Relaxed structures: Cmc21 MoP2(010) on Cmcm Nb2B3(010)

2 cells of MoP2(010) on 3 of Nb2B3(010), with [100] along [001]; the film is strained by −0.8% and −1.0% in the plane and +0.4% along its normal. The learned potential PET-MAD placed the film on the substrate, for up to three pairs of terminations. DFT then relaxed up to 6 Å on each side of the interface, with the rest of the substrate held and the rest of the film rigid, and the same atoms of each slab alone.

The interface (36 B, 12 Mo, 24 Nb and 24 P atoms), relaxed in r2SCAN+rVV10:
96
Lattice="3.1233 0 0 0 9.9052 0 0 0 48" pbc="T T F"
Nb 0.782 1.65 6.517
Nb 0.782 4.951 6.517
Nb 0.782 8.253 6.517
B 2.344 3.297 7.215
B 2.344 6.599 7.215
B 2.344 9.901 7.215
B 0.781 3.3 8.156
B 0.781 6.601 8.156
B 0.781 9.903 8.156
Nb 2.342 1.649 9.073
Nb 2.342 4.951 9.073
Nb 2.342 8.253 9.073
B 0.78 3.3 9.955
B 0.78 6.601 9.955
B 0.78 9.903 9.955
B 2.342 3.3 10.851
B 2.342 6.602 10.851
B 2.342 9.904 10.851
Nb 0.781 1.651 11.727
Nb 0.781 4.953 11.727
Nb 0.781 8.254 11.727
B 2.342 0 12.637
B 2.342 3.302 12.637
B 2.342 6.604 12.637
B 0.781 0 13.601
B 0.781 3.302 13.601
B 0.781 6.604 13.601
Nb 2.342 1.651 14.327
Nb 2.342 4.953 14.327
Nb 2.342 8.254 14.327
Nb 0.781 0 16.178
Nb 0.781 3.302 16.178
Nb 0.781 6.604 16.178
B 2.342 1.651 16.905
B 2.342 4.953 16.905
B 2.342 8.254 16.905
B 0.781 1.651 17.868
B 0.781 4.953 17.868
B 0.781 8.254 17.868
Nb 2.342 0 18.778
Nb 2.342 3.302 18.778
Nb 2.342 6.604 18.778
B 0.781 1.652 19.679
B 0.781 4.952 19.673
B 0.781 8.258 19.669
B 2.343 1.65 20.568
B 2.343 4.956 20.559
B 2.343 8.26 20.551
Nb 0.781 6.606 21.442
Nb 0.781 3.315 21.453
Nb 0.781 9.902 21.456
B 2.343 1.631 22.411
B 2.343 4.97 22.401
B 2.343 8.258 22.372
B 0.781 8.263 23.208
B 0.781 1.626 23.292
B 0.781 4.987 23.282
Nb 2.343 3.263 24.075
Nb 2.343 6.673 24.096
Nb 2.343 9.886 24.138
P 0.782 8.273 25.551
P 0.782 3.466 25.986
Mo 2.344 1.946 27.072
Mo 2.344 7.028 27.104
P 0.783 0.059 27.17
P 0.783 5.192 27.207
P 0.783 2.613 28.841
P 0.783 7.594 28.896
Mo 2.344 4.533 29.071
Mo 2.345 9.471 29.074
P 0.783 1.054 30.308
P 0.783 6 30.322
P 2.345 3.547 31.395
P 2.345 8.499 31.395
Mo 0.782 2.063 32.61
Mo 0.782 7.015 32.61
P 2.342 0.174 32.864
P 2.342 5.127 32.864
P 2.343 2.649 34.444
P 2.343 7.602 34.444
Mo 0.781 4.535 34.698
Mo 0.781 9.488 34.698
P 2.344 1.07 35.912
P 2.344 6.022 35.912
P 0.779 3.523 36.988
P 0.779 8.475 36.988
Mo 2.342 2.056 38.209
Mo 2.342 7.009 38.209
P 0.782 0.151 38.438
P 0.782 5.103 38.438
P 0.782 2.628 40.135
P 0.782 7.581 40.135
Mo 2.343 4.545 40.187
Mo 2.343 9.498 40.187
P 0.781 0.973 41.562
P 0.781 5.926 41.562

The strained slab of Cmc21 MoP2(010) alone (12 Mo and 24 P atoms), relaxed in r2SCAN+rVV10:
36
Lattice="3.1233 0 0 0 9.9052 0 0 0 30.24" pbc="T T F"
P 0.778 3.492 7.228
P 0.778 8.444 7.228
Mo 2.34 2.101 8.53
Mo 2.34 7.054 8.53
P 0.778 0.164 8.697
P 0.778 5.117 8.697
P 0.779 2.632 10.326
P 0.779 7.585 10.326
Mo 2.34 4.533 10.543
Mo 2.34 9.486 10.543
P 0.779 1.066 11.783
P 0.779 6.019 11.783
P 2.342 3.554 12.861
P 2.342 8.506 12.861
Mo 0.779 2.07 14.075
Mo 0.779 7.022 14.075
P 2.34 0.181 14.33
P 2.34 5.134 14.33
P 2.34 2.656 15.909
P 2.34 7.609 15.909
Mo 0.778 4.542 16.164
Mo 0.778 9.495 16.164
P 2.342 1.077 17.377
P 2.342 6.029 17.377
P 0.776 3.53 18.453
P 0.776 8.482 18.453
Mo 2.34 2.063 19.675
Mo 2.34 7.016 19.675
P 0.779 0.158 19.903
P 0.779 5.11 19.903
P 0.779 2.635 21.601
P 0.779 7.588 21.601
Mo 2.34 4.552 21.652
Mo 2.34 9.505 21.652
P 0.778 0.98 23.027
P 0.778 5.933 23.027
